Relaxed structures: Fd-3m NdPt2(110) on P-4m2 InGaSb2(100) [zincblende (110)]

2 cells of NdPt2(110) on 3 of InGaSb2(100), with [001] along [011]; the film is strained by +1.1% and −0.5% in the plane and −0.1% along its normal. The learned potential PET-MAD placed the film on the substrate, for up to three pairs of terminations. DFT then relaxed up to 6 Å on each side of the interface, with the rest of the substrate held and the rest of the film rigid, and the same atoms of each slab alone.

The interface (15 Ga, 15 In, 20 Nd, 40 Pt and 30 Sb atoms), relaxed in r2SCAN+rVV10:
120
Lattice="4.4447 6.3882 0 -8.8893 6.3882 0 0 0 48" pbc="T T F"
Sb -0.003 1.559 6.701
Sb -4.447 7.947 6.701
Sb -0.003 7.947 6.701
Ga -2.225 2.757 7.562
Ga -6.67 9.146 7.562
Ga -2.225 9.146 7.562
In 0.003 0.08 9.134
In -4.442 6.468 9.134
In 0.003 6.468 9.134
Sb -2.223 4.736 9.294
Sb 2.222 4.736 9.294
Sb -2.223 11.124 9.294
Sb 0 1.708 11.462
Ga -2.222 3.194 11.462
Ga 2.222 3.194 11.462
Sb -4.445 8.096 11.462
Sb 0 8.096 11.462
Ga -2.222 9.582 11.462
In 0 0 13.684
Sb -2.222 4.681 13.684
Sb 2.222 4.681 13.684
In -4.445 6.388 13.684
In 0 6.388 13.684
Sb -2.222 11.069 13.684
Sb 0 1.708 15.906
Ga -2.222 3.194 15.906
Ga 2.222 3.194 15.906
Sb -4.445 8.096 15.906
Sb 0 8.096 15.906
Ga -2.222 9.582 15.906
In 0 0 18.129
Sb -2.222 4.681 18.129
Sb 2.222 4.681 18.129
In -4.445 6.388 18.129
In 0 6.388 18.129
Sb -2.222 11.069 18.129
Sb 0 1.708 20.351
Ga -2.222 3.194 20.351
Ga 2.222 3.194 20.351
Sb -4.445 8.096 20.351
Sb 0 8.096 20.351
Ga -2.222 9.582 20.351
Sb -2.241 4.643 22.546
Sb 2.238 4.786 22.491
Sb -2.183 11.091 22.53
In -8.849 6.438 22.614
In -4.403 6.394 22.572
In -0.034 6.405 22.639
Sb -0.043 1.919 24.737
Ga 2.265 3.303 24.653
Ga -2.178 9.536 24.68
Ga -2.479 3.143 24.752
Sb -4.446 8.149 24.764
Sb -0.104 7.817 25.111
Sb -3.286 5.089 26.57
Sb -6.281 4.82 26.782
In 0.36 0.76 27.22
Sb 2.575 3.98 27.279
In 0.001 5.281 27.291
In -3.939 7.993 27.615
Nd 0.536 8.443 28.387
Pt 2.661 6.322 28.72
Pt -2.104 4.623 28.848
Pt -6.571 8.154 28.812
Pt -2.053 9.641 28.81
Nd -0.466 2.511 30.021
Nd -4.663 5.475 29.998
Pt 0.262 5.698 30.041
Nd -3.685 11.934 29.993
Pt -1.998 7.268 30.138
Pt -4.259 8.758 30.281
Pt 2.429 4.041 30.38
Pt 2.464 6.555 31.435
Pt -1.924 4.889 31.513
Pt -6.502 7.934 31.481
Pt -2.008 9.739 31.486
Nd -0.168 7.521 32.436
Pt 0.227 0.835 32.849
Pt -4.185 4.138 32.833
Nd 0.77 4.148 32.835
Nd -3.61 7.25 32.813
Nd -4.77 10.453 32.85
Pt -1.918 2.518 32.873
Pt -6.431 5.666 32.891
Pt -1.99 4.883 34.176
Pt 2.456 6.479 34.176
Pt -6.435 8.078 34.176
Pt -1.988 9.673 34.176
Nd -0.317 2.479 35.543
Pt 2.453 4.084 35.544
Nd -4.762 5.673 35.543
Pt 0.234 5.677 35.543
Pt -1.991 7.278 35.544
Pt -4.21 8.871 35.543
Nd 0.78 8.878 35.544
Nd -3.665 12.072 35.544
Pt -2 4.86 36.938
Pt 2.471 6.498 36.942
Pt -6.445 8.054 36.938
Pt -1.974 9.692 36.942
Nd 0.739 4.029 38.219
Nd -3.705 7.223 38.219
Nd -0.268 7.317 38.219
Nd -4.713 10.511 38.219
Pt 0.238 0.879 38.359
Pt -1.978 2.486 38.372
Pt -4.207 4.073 38.359
Pt -6.423 5.68 38.372
Pt -2.16 4.635 40.041
Pt 2.621 6.714 40.022
Pt -6.605 7.829 40.041
Pt -1.824 9.908 40.022
Pt 2.461 4.081 40.667
Pt 0.234 5.668 40.685
Pt -1.984 7.275 40.667
Pt -4.21 8.862 40.685
Nd -0.193 2.658 41.213
Nd -4.638 5.852 41.213
Nd 0.656 8.704 41.206
Nd -3.789 11.898 41.206

The strained slab of Fd-3m NdPt2(110) alone (20 Nd and 40 Pt atoms), relaxed in r2SCAN+rVV10:
60
Lattice="4.4447 6.3882 0 -8.8893 6.3882 0 0 0 25.92" pbc="T T F"
Nd -0.059 2.948 6.826
Nd -4.504 6.142 6.816
Pt -1.992 4.964 7.004
Pt -6.434 8.157 7.004
Pt 2.736 6.984 7.155
Pt -1.709 10.178 7.155
Nd -3.569 2.705 8.16
Nd -8.011 5.898 8.16
Pt 2.506 4.194 8.326
Pt 0.295 5.793 8.302
Pt -1.939 7.387 8.326
Pt -4.15 8.987 8.302
Pt -1.951 4.932 9.63
Pt -6.397 8.128 9.63
Pt 2.467 6.523 9.694
Pt -1.978 9.717 9.693
Nd 0.702 3.976 10.739
Nd -3.744 7.168 10.736
Pt 0.241 0.904 11.013
Pt -2.002 2.498 11.024
Pt -4.204 4.098 11.013
Pt -6.447 5.692 11.024
Nd -0.314 7.297 10.96
Nd -4.757 10.491 10.96
Pt -1.979 4.897 12.325
Pt 2.467 6.493 12.325
Pt -6.424 8.092 12.325
Pt -1.977 9.687 12.325
Nd -0.306 2.493 13.691
Pt 2.464 4.098 13.693
Nd -4.751 5.687 13.691
Pt 0.245 5.691 13.692
Pt -1.98 7.293 13.693
Pt -4.199 8.885 13.692
Nd 0.791 8.892 13.693
Nd -3.654 12.086 13.693
Pt -1.989 4.874 15.087
Pt 2.482 6.512 15.09
Pt -6.434 8.068 15.087
Pt -1.963 9.706 15.09
Nd 0.75 4.043 16.368
Nd -3.694 7.237 16.368
Nd -0.257 7.331 16.368
Nd -4.702 10.525 16.368
Pt 0.249 0.893 16.508
Pt -1.967 2.5 16.521
Pt -4.196 4.087 16.508
Pt -6.412 5.694 16.521
Pt -2.149 4.649 18.189
Pt 2.632 6.728 18.17
Pt -6.594 7.843 18.189
Pt -1.813 9.922 18.17
Pt 2.472 4.095 18.815
Pt 0.245 5.682 18.834
Pt -1.973 7.289 18.815
Pt -4.199 8.877 18.834
Nd -0.182 2.672 19.361
Nd -4.627 5.866 19.361
Nd 0.667 8.718 19.355
Nd -3.778 11.912 19.355

The interface (15 Ga, 15 In, 20 Nd, 40 Pt and 30 Sb atoms), relaxed in r2SCAN+rVV10:
120
Lattice="4.4447 6.3882 0 -8.8893 6.3882 0 0 0 48" pbc="T T F"
Sb -2.229 4.46 6.924
Sb 2.215 4.46 6.924
Sb -2.229 10.848 6.924
In -4.452 5.939 7.675
In -0.007 5.939 7.675
In -4.452 12.327 7.675
Ga -2.217 3.246 9.306
Ga 2.228 3.246 9.306
Ga -2.217 9.634 9.306
Sb 0.003 1.752 9.366
Sb -4.441 8.14 9.366
Sb 0.003 8.14 9.366
In 0 0 11.584
Sb -2.222 4.681 11.584
Sb 2.222 4.681 11.584
In -4.445 6.388 11.584
In 0 6.388 11.584
Sb -2.222 11.069 11.584
Sb 0 1.708 13.806
Ga -2.222 3.194 13.806
Ga 2.222 3.194 13.806
Sb -4.445 8.096 13.806
Sb 0 8.096 13.806
Ga -2.222 9.582 13.806
In 0 0 16.028
Sb -2.222 4.681 16.028
Sb 2.222 4.681 16.028
In -4.445 6.388 16.028
In 0 6.388 16.028
Sb -2.222 11.069 16.028
Sb 0 1.708 18.251
Ga -2.222 3.194 18.251
Ga 2.222 3.194 18.251
Sb -4.445 8.096 18.251
Sb 0 8.096 18.251
Ga -2.222 9.582 18.251
In 0 0 20.473
Sb -2.222 4.681 20.473
Sb 2.222 4.681 20.473
In -4.445 6.388 20.473
In 0 6.388 20.473
Sb -2.222 11.069 20.473
Sb -0.062 1.788 22.591
Ga -2.32 3.167 22.618
Ga -2.112 9.408 22.579
Ga -6.674 9.563 22.691
Sb -4.434 8.088 22.756
Sb 0.065 7.908 22.912
In -4.594 12.478 24.389
Sb -2.217 11.034 24.65
Sb -2.07 4.83 24.661
Sb 2.048 4.55 25.034
In -4.436 6.356 25.012
In -0.06 6.583 25.603
Sb -8.118 7.253 26.764
Ga -1.779 3.484 26.914
Sb -0.015 9.408 26.991
Ga -6.323 9.16 27.162
Ga -2.636 11.087 27.275
Sb -3.539 7.479 27.582
Nd 2.268 5.825 28.132
Pt -0.318 7.113 28.358
Pt -0.33 2.405 28.509
Pt -4.431 9.969 28.515
Pt -4.902 5.225 28.553
Nd -2.889 2.899 29.836
Pt 2.019 3.124 29.75
Pt -0.226 4.74 29.782
Pt -2.484 6.182 29.824
Nd -7.616 6.344 29.828
Nd -1.882 9.362 29.851
Pt -4.845 7.672 30.039
Pt -0.136 2.33 31.239
Pt -0.245 7.104 31.153
Pt -4.597 10.184 31.218
Pt -4.613 5.311 31.256
Nd 1.633 4.92 32.131
Nd -1.785 4.635 32.533
Nd -3.006 7.778 32.529
Pt 4.282 6.264 32.57
Nd -6.366 7.924 32.607
Pt 2.042 7.897 32.566
Pt -0.214 9.41 32.65
Pt -2.412 11.029 32.586
Pt -0.191 2.237 33.906
Pt -4.636 5.431 33.906
Pt -0.19 7.027 33.906
Pt -4.634 10.221 33.906
Nd -2.963 3.027 35.273
Pt 2.033 3.03 35.273
Pt -0.193 4.632 35.274
Nd -7.408 6.221 35.273
Pt -2.412 6.224 35.273
Nd 2.579 6.231 35.274
Pt -4.637 7.826 35.274
Nd -1.866 9.425 35.274
Pt -0.201 2.213 36.668
Pt -4.646 5.407 36.668
Pt -0.176 7.046 36.671
Pt -4.62 10.24 36.671
Nd -1.907 4.576 37.949
Nd 1.53 4.67 37.949
Nd -6.351 7.77 37.949
Nd -2.915 7.864 37.949
Pt 4.265 6.228 38.102
Pt 2.036 7.815 38.089
Pt -0.18 9.422 38.102
Pt -2.408 11.009 38.089
Pt -0.361 1.988 39.77
Pt -4.806 5.183 39.77
Pt -0.025 7.262 39.751
Pt -4.47 10.456 39.751
Pt 2.033 3.022 40.415
Pt -0.185 4.628 40.396
Pt -2.412 6.216 40.415
Pt -4.63 7.822 40.396
Nd -2.839 3.206 40.943
Nd 2.454 6.058 40.936
Nd -7.284 6.4 40.943
Nd -1.991 9.252 40.936

The interface (15 Ga, 15 In, 20 Nd, 40 Pt and 30 Sb atoms), relaxed in r2SCAN+rVV10:
120
Lattice="4.4447 6.3882 0 -8.8893 6.3882 0 0 0 48" pbc="T T F"
Sb -2.229 4.46 6.644
Sb 2.215 4.46 6.644
Sb -2.229 10.848 6.644
In -4.452 5.939 7.395
In -0.007 5.939 7.395
In -4.452 12.327 7.395
Ga -2.217 3.246 9.027
Ga 2.228 3.246 9.027
Ga -2.217 9.634 9.027
Sb 0.003 1.752 9.087
Sb -4.441 8.14 9.087
Sb 0.003 8.14 9.087
In 0 0 11.304
Sb -2.222 4.681 11.304
Sb 2.222 4.681 11.304
In -4.445 6.388 11.304
In 0 6.388 11.304
Sb -2.222 11.069 11.304
Sb 0 1.708 13.527
Ga -2.222 3.194 13.527
Ga 2.222 3.194 13.527
Sb -4.445 8.096 13.527
Sb 0 8.096 13.527
Ga -2.222 9.582 13.527
In 0 0 15.749
Sb -2.222 4.681 15.749
Sb 2.222 4.681 15.749
In -4.445 6.388 15.749
In 0 6.388 15.749
Sb -2.222 11.069 15.749
Sb 0 1.708 17.971
Ga -2.222 3.194 17.971
Ga 2.222 3.194 17.971
Sb -4.445 8.096 17.971
Sb 0 8.096 17.971
Ga -2.222 9.582 17.971
In 0 0 20.194
Sb -2.222 4.681 20.194
Sb 2.222 4.681 20.194
In -4.445 6.388 20.194
In 0 6.388 20.194
Sb -2.222 11.069 20.194
Ga -2.197 3.104 22.31
Ga -2.148 9.447 22.284
Ga 2.212 3.26 22.446
Sb -4.461 8.124 22.418
Sb 0.026 1.699 22.459
Sb 0.073 7.982 22.55
Sb -2.478 11.265 24.204
Sb -2.05 4.677 24.414
In -4.437 6.141 24.404
Sb 2.322 4.71 24.75
In -0.01 0.424 24.998
In 0.042 6.501 25.046
Ga -2.706 9.584 26.199
Ga -6.301 8.805 26.372
Sb -0.101 9.127 26.6
Sb -3.59 7.046 26.978
Ga -1.806 4.534 27.078
Nd -6.759 6.03 27.566
Pt -0.385 6.717 27.791
Sb -0.375 1.734 27.946
Pt -4.459 9.854 27.889
Nd 2.263 5.384 27.961
Pt -6.947 8.961 28.941
Pt -0.326 4.232 29.116
Pt -2.64 5.702 29.251
Nd -2.103 9.044 29.299
Nd -3.141 2.47 29.36
Pt -4.786 7.357 29.391
Pt -4.881 4.883 30.507
Pt -0.405 1.869 30.649
Pt -0.404 6.603 30.553
Pt -4.942 9.82 30.591
Nd 1.369 4.283 31.648
Nd -6.677 7.195 31.642
Nd -2.001 4.218 31.908
Pt -2.673 10.519 31.934
Pt 4.029 5.79 31.971
Nd -3.267 7.351 31.965
Pt 1.817 7.383 31.983
Pt -0.419 8.961 31.956
Pt -0.422 1.784 33.338
Pt -4.885 4.952 33.288
Pt -0.422 6.568 33.258
Pt -4.887 9.767 33.276
Nd -3.193 2.582 34.608
Pt -0.422 4.187 34.61
Nd -7.638 5.776 34.608
Pt -2.641 5.78 34.609
Nd 2.349 5.787 34.61
Pt -4.867 7.381 34.61
Pt -7.086 8.974 34.609
Nd -2.095 8.981 34.61
Pt -0.394 6.616 35.943
Pt -4.839 9.81 35.943
Pt -0.419 1.794 36.038
Pt -4.864 4.988 36.038
Nd 1.256 4.198 37.316
Nd -3.189 7.392 37.316
Nd -2.188 4.087 37.383
Pt 4.008 5.786 37.42
Nd -6.632 7.282 37.383
Pt 1.802 7.393 37.419
Pt -0.436 8.98 37.42
Pt -2.642 10.587 37.419
Pt -0.438 6.557 38.638
Pt -4.883 9.751 38.638
Pt -0.617 1.508 39.158
Pt -5.062 4.702 39.158
Pt 1.752 2.555 39.888
Pt -0.447 4.125 39.852
Pt -2.692 5.749 39.888
Pt -4.892 7.319 39.852
Nd 2.194 5.633 40.413
Nd -2.25 8.827 40.413
Nd -3.05 2.835 40.56
Nd -7.494 6.029 40.56
Pt -0.259 6.911 41.234
Pt -4.703 10.106 41.234

The strained slab of Fd-3m NdPt2(110) alone (20 Nd and 40 Pt atoms), relaxed in r2SCAN+rVV10:
60
Lattice="4.4447 6.3882 0 -8.8893 6.3882 0 0 0 28" pbc="T T F"
Nd 1.696 4.828 7.404
Pt -4.748 9.844 7.746
Pt -0.391 6.695 7.754
Nd -2.176 8.847 8.657
Nd -3.059 2.297 8.936
Nd -7.918 5.799 8.948
Pt -7.119 8.912 9.034
Pt -0.495 4.136 9.064
Pt -2.734 5.711 9.159
Pt -4.945 7.256 9.18
Pt -5.059 4.678 9.888
Pt -0.449 1.722 10.227
Pt -0.461 6.558 10.348
Pt -4.88 9.726 10.342
Nd 1.366 4.366 11.409
Nd -3.176 7.411 11.634
Pt -0.435 8.977 11.613
Pt -2.637 10.563 11.606
Nd -2.114 4.186 11.66
Nd -6.542 7.385 11.672
Pt 1.821 7.422 11.671
Pt -4.833 12.204 11.684
Pt -4.855 5.011 12.93
Pt -0.406 1.827 13.005
Pt -0.4 6.618 13.012
Pt -4.842 9.81 13.01
Nd -3.182 2.599 14.331
Pt -0.411 4.204 14.333
Nd -7.626 5.793 14.331
Pt -2.63 5.797 14.331
Nd 2.36 5.804 14.333
Pt -4.856 7.398 14.333
Pt -7.075 8.991 14.331
Nd -2.084 8.998 14.333
Pt -0.383 6.633 15.666
Pt -4.828 9.827 15.666
Pt -0.408 1.811 15.76
Pt -4.853 5.005 15.76
Nd 1.267 4.215 17.039
Nd -3.177 7.409 17.039
Nd -2.177 4.104 17.106
Pt 4.019 5.803 17.143
Nd -6.621 7.298 17.106
Pt 1.813 7.41 17.142
Pt -0.425 8.997 17.143
Pt -2.631 10.604 17.142
Pt -0.427 6.574 18.361
Pt -4.872 9.768 18.361
Pt -0.606 1.525 18.881
Pt -5.051 4.719 18.881
Pt 1.764 2.571 19.611
Pt -0.436 4.142 19.575
Pt -2.681 5.766 19.611
Pt -4.881 7.336 19.575
Nd 2.205 5.65 20.136
Nd -2.239 8.844 20.136
Nd -3.038 2.852 20.282
Nd -7.483 6.046 20.282
Pt -0.247 6.928 20.956
Pt -4.692 10.122 20.956
